Relaxed crystal structures

ZnSb (Pbca), relaxed in r2SCAN:
{"group": "Pbca", "cell": {"a": 6.219, "b": 7.729, "c": 8.138}, "sites": [["Zn", "8c", 0.0367, 0.1041, 0.1269], ["Sb", "8c", 0.1416, 0.5832, 0.8914]]}

Ga2Te3 (Imm2), relaxed in r2SCAN:
{"group": "Imm2", "cell": {"a": 4.184, "b": 12.644, "c": 6.103}, "sites": [["Ga", "4d", 0, 0.3384, 0], ["Te", "2b", 0, 0.5, 0.2531], ["Te", "4d", 0, 0.1585, 0.2249]]}
